Relaxed crystal structures

SrB4O6F2 (P-1), relaxed in r2SCAN:
{"group": "P-1", "cell": {"a": 6.485, "b": 6.56, "c": 9.236, "alpha": 68.4, "beta": 77.26, "gamma": 60.6}, "sites": [["Sr", "2i", 0.2064, 0.1218, 0.2667], ["B", "2i", 0.1245, 0.2281, 0.7298], ["B", "2i", 0.3178, 0.5959, 0.2801], ["B", "2i", 0.2897, 0.4318, 0.8282], ["B", "2i", 0.3492, 0.8073, 0.6997], ["O", "2i", 0.0837, 0.762, 0.2966], ["O", "2i", 0.1142, 0.4238, 0.7556], ["O", "2i", 0.2243, 0.6831, 0.8093], ["O", "2i", 0.3286, 0.0196, 0.7294], ["O", "2i", 0.3937, 0.3515, 0.3146], ["O", "2i", 0.4688, 0.6987, 0.2307], ["F", "2i", 0.2545, 0.892, 0.5452], ["F", "2i", 0.279, 0.3021, -0.008]]}

Ba2MgB6O12 (R-3), relaxed in r2SCAN:
{"group": "R-3", "cell": {"a": 7.079, "c": 16.611}, "sites": [["Ba", "6c", 0, 0, 0.2114], ["Mg", "3a", 0, 0, 0], ["B", "18f", 0.0563, 0.2245, 0.5885], ["O", "18f", 0.005, 0.7674, 0.0794], ["O", "18f", 0.0534, 0.2153, 0.4113]]}
